Relaxed surfaces of SnBa4S5 (R-3m)

Miller indices refer to the conventional cell with roughly a = 4.4 Å, c = 53.9 Å. A slab's termination, or an adsorbate's site, needn't be the most stable one. Unless it was free, the lattice is the bulk crystal's, which may come from another functional.

A (0001) slab (16 Ba, 20 S and 4 Sn atoms), relaxed in r2SCAN+rVV10 with the first 22 atoms held:
40
Lattice="4.4563 0 0 0 7.7186 0 0 0 51.8371" pbc="T T F"
S 2.228 1.286 16.909
S 0 5.146 16.909
Ba 0 0 18.779
Ba 2.228 3.859 18.779
S 0 2.573 20.647
S 2.228 6.432 20.647
Ba 2.228 1.286 22.516
Ba 0 5.146 22.516
S 0 0 24.337
S 2.228 3.859 24.337
Sn 0 2.573 25.919
Sn 2.228 6.432 25.919
S 2.228 1.286 27.5
S 0 5.146 27.5
Ba 0 0 29.321
Ba 2.228 3.859 29.321
S 0 2.573 31.19
S 2.228 6.432 31.19
Ba 2.228 1.286 33.058
Ba 0 5.146 33.058
S 0 0 34.928
S 2.228 3.859 34.928
Sn 0 0.288 8.238
S 2.228 6.733 9.405
S 0 2.344 9.607
Ba 0 5.126 11.15
Ba 2.228 1.293 11.447
S 2.228 3.937 13.118
S 0 7.648 13.216
Ba 0 2.587 15.029
Ba 2.228 6.42 15.049
Ba 0 2.585 36.788
Ba 2.228 6.418 36.808
S 2.228 1.357 38.621
S 0 5.068 38.719
Ba 0 7.712 40.39
Ba 2.228 3.879 40.687
S 2.228 6.661 42.23
S 0 2.272 42.432
Sn 2.228 0.998 43.6
